Relaxed surfaces of AgCuHgSiTe4 (I-4)

Miller indices refer to the conventional cell with roughly a = 6.3 Å, c = 11.9 Å. A slab's termination, or an adsorbate's site, needn't be the most stable one. Unless it was free, the lattice is the bulk crystal's, which may come from another functional.

A (101) slab (3 Ag, 3 Cu, 3 Hg, 3 Si and 12 Te atoms), relaxed in r2SCAN with the first 10 atoms held:
24
Lattice="6.3053 0 0 -3.1527 6.7663 0 0 0 30.4353" pbc="T T F"
Te -1.35 5.863 12.077
Ag 3.153 3.828 12.779
Te 4.722 1.685 13.688
Cu 0 6.477 14.174
Te 1.35 4.401 14.854
Si 0 2.36 15.569
Te 1.584 0.427 16.077
Hg 3.153 5.008 16.963
Te -1.35 2.925 17.656
Ag 3.153 0.891 18.358
Te -1.053 4.458 7.824
Ag 3.134 5.935 8.296
Cu 3.484 3.175 9.033
Te 4.353 0.691 9.238
Si -0.007 5.319 9.983
Te 1.551 3.382 10.566
Hg -0.061 1.104 11.393
Te 1.577 5.5 19.215
Cu -0.074 3.614 19.821
Te 1.284 1.48 20.348
Si 3.145 6.159 21.139
Te -1.496 4.369 21.798
Hg 3.562 1.873 21.915
Te 1.82 6.641 23.167

A (110) slab (6 Ag, 6 Cu, 6 Hg, 6 Si and 24 Te atoms), relaxed in r2SCAN:
48
Lattice="8.9171 0 0 0 11.974 0 0 0 27.7756" pbc="T T F"
Te 4.801 1.201 7.247
Te 0.118 7.259 7.185
Hg 3.132 3.04 8.145
Cu 1.614 8.898 8.133
Te 6.999 4.371 9.038
Te 6.279 10.099 9.176
Si 8.851 6.084 9.325
Te 2.13 10.954 9.29
Si 4.53 11.893 9.404
Te 2.153 4.797 9.878
Ag 4.865 5.744 9.973
Ag 8.264 11.488 10.315
Hg 2.095 9.083 11.416
Te 4.387 1.429 11.488
Te 8.711 7.439 11.499
Cu 6.818 9.209 11.526
Hg 6.616 3.214 11.586
Cu 2.321 2.964 11.703
Te 0.133 1.595 11.868
Te 4.626 7.705 11.851
Te 6.9 10.592 13.719
Te 2.428 4.494 13.802
Si 4.41 6.116 13.843
Si 0.049 0.129 13.933
Ag 0.043 5.941 13.879
Ag 4.416 11.928 13.897
Te 2.031 10.481 13.974
Te 6.475 4.605 14.056
Te 8.75 1.718 15.924
Te 4.326 7.582 15.908
Cu 2.138 8.951 16.073
Cu 6.558 3.222 16.249
Hg 6.76 9.201 16.19
Te 4.664 1.452 16.277
Te 0.072 7.416 16.287
Hg 2.363 3.096 16.359
Ag 5.112 5.501 17.461
Ag 8.511 11.731 17.803
Te 2.306 10.784 17.898
Si 8.846 5.906 18.371
Si 4.525 0.097 18.451
Te 2.329 4.967 18.486
Te 7.096 4.113 18.6
Te 6.377 10.358 18.738
Cu 2.844 2.911 19.642
Hg 1.327 9.027 19.631
Te 8.575 7.188 20.529
Te 4.34 1.272 20.59

A (101) slab (6 Ag, 6 Cu, 6 Hg, 6 Si and 24 Te atoms), relaxed in r2SCAN with the first 22 atoms held:
48
Lattice="7.4647 0 0 -2.1388 11.4307 0 0 0 31.1372" pbc="T T F"
Te 1.083 4.463 12.077
Te 3.746 10.178 12.077
Ag 4.802 1.241 12.779
Ag 0 6.956 12.779
Te 2.196 0.724 13.688
Te 4.859 6.439 13.688
Cu 1.069 2.98 14.174
Cu 3.732 8.695 14.174
Te 6.082 2.633 14.854
Te 1.28 8.348 14.854
Si 4.802 4.719 15.569
Si 0 10.434 15.569
Te 2.381 4.1 16.077
Te 5.044 9.815 16.077
Hg 5.871 0.743 16.963
Hg 1.069 6.458 16.963
Te 5.885 5.703 17.656
Te 1.083 11.419 17.656
Ag 2.139 2.482 18.358
Ag 4.802 8.197 18.358
Te 6.998 1.965 19.267
Te 2.196 7.68 19.267
Te 2.295 10.545 7.917
Te 0.017 5.137 8.014
Ag 6.671 0.411 8.378
Cu 4.04 1.265 9.125
Te 3.817 7.099 9.089
Te 1.418 1.581 9.222
Cu -1.147 7.005 9.211
Si 0.019 3.632 9.915
Si 2.611 9.134 10.003
Te 5.102 2.94 10.613
Te 0.178 8.617 10.606
Hg 3.627 5.336 11.216
Hg -1.126 11.047 11.237
Cu 6.048 4.285 19.808
Cu 1.175 9.975 19.821
Te 3.501 3.945 20.341
Te -1.365 9.678 20.356
Si 2.125 5.969 21.115
Si 6.865 0.283 21.171
Te 4.397 0.003 21.644
Te -0.18 5.229 21.856
Hg 5.624 7.49 21.918
Hg 2.253 2.345 22.109
Ag 2.523 9.075 22.717
Te 3.289 6.639 23.289
Te 0.315 1.042 23.385

A (001) slab (3 Ag, 3 Cu, 3 Hg, 3 Si and 12 Te atoms), relaxed in r2SCAN with the first 14 atoms held:
24
Lattice="6.3053 0 0 0 6.3053 0 0 0 32.3609" pbc="T T F"
Te 4.736 1.803 11.667
Te 1.569 4.503 11.667
Hg 3.153 0 13.187
Cu 0 3.153 13.187
Te 1.35 1.584 14.707
Te 4.955 4.722 14.707
Si 0 0 16.18
Ag 3.153 3.153 16.18
Te 4.722 1.35 17.654
Te 1.584 4.955 17.654
Cu 3.153 0 19.174
Hg 0 3.153 19.174
Te 1.803 1.569 20.694
Te 4.503 4.736 20.694
Hg 0 3.153 8.438
Te 2.054 1.422 8.65
Te 4.251 4.884 8.65
Ag 0 0 10.131
Si 3.153 3.153 10.223
Si 3.153 3.153 22.185
Ag 0 0 22.326
Cu 0 3.153 23.622
Te 4.442 1.621 23.71
Te 1.863 4.684 23.71

A (103) slab (4 Ag, 4 Cu, 4 Hg, 4 Si and 16 Te atoms), relaxed in r2SCAN with the first 12 atoms held:
32
Lattice="6.3053 0 0 -3.1527 11.1936 0 0 0 27.4446" pbc="T T F"
Ag 3.153 0.538 11.416
Te 4.955 2.652 11.821
Hg 3.153 4.803 12.259
Te -1.569 7.14 12.579
Si 3.153 9.068 13.102
Te 1.35 0.001 13.5
Cu 0 2.139 13.945
Te 1.569 4.093 14.507
Ag 0 6.404 14.788
Te 1.803 8.518 15.194
Hg 0 10.669 15.631
Te 4.736 1.812 15.951
Te 4.986 3.426 7.644
Te -1.042 7.961 8.054
Ag 3.806 5.712 8.696
Te 1.497 1.109 9.134
Cu 3.767 2.183 9.418
Hg 3.539 9.417 9.414
Si 0.071 3.121 9.673
Te 1.397 5.307 10.117
Cu -0.227 7.322 10.368
Te 1.469 9.326 11.192
Si 3.111 3.684 16.492
Te 4.389 5.896 16.789
Cu 3.06 8.006 17.4
Te -1.635 9.976 17.878
Ag 0.056 1.236 18.199
Hg 0.315 5.439 18.309
Te 1.943 3.239 18.699
Si 0.43 9.838 19.245
Te 1.598 7.677 19.506
Te 4.538 0.546 20.277
